Relaxed crystal structures

Ca4PI5 (C2/m), relaxed in r2SCAN:
{"group": "C2/m", "cell": {"a": 19.342, "b": 4.379, "c": 8.78, "beta": 103.37}, "sites": [["Ca", "4i", 0.1515, 0, 0.0829], ["Ca", "4i", 0.4988, 0, 0.7794], ["P", "2a", 0, 0, 0], ["I", "2c", 0, 0, 0.5], ["I", "4i", 0.3301, 0, 0.1656], ["I", "4i", 0.3328, 0, 0.6623]]}

K2CaBr4 (Pbam), relaxed in r2SCAN:
{"group": "Pbam", "cell": {"a": 8.124, "b": 13.366, "c": 4.476}, "sites": [["K", "4g", 0.0831, 0.3194, 0], ["Ca", "2b", 0, 0, 0.5], ["Br", "4g", 0.2263, 0.0487, 0], ["Br", "4h", 0.1287, 0.8012, 0.5]]}
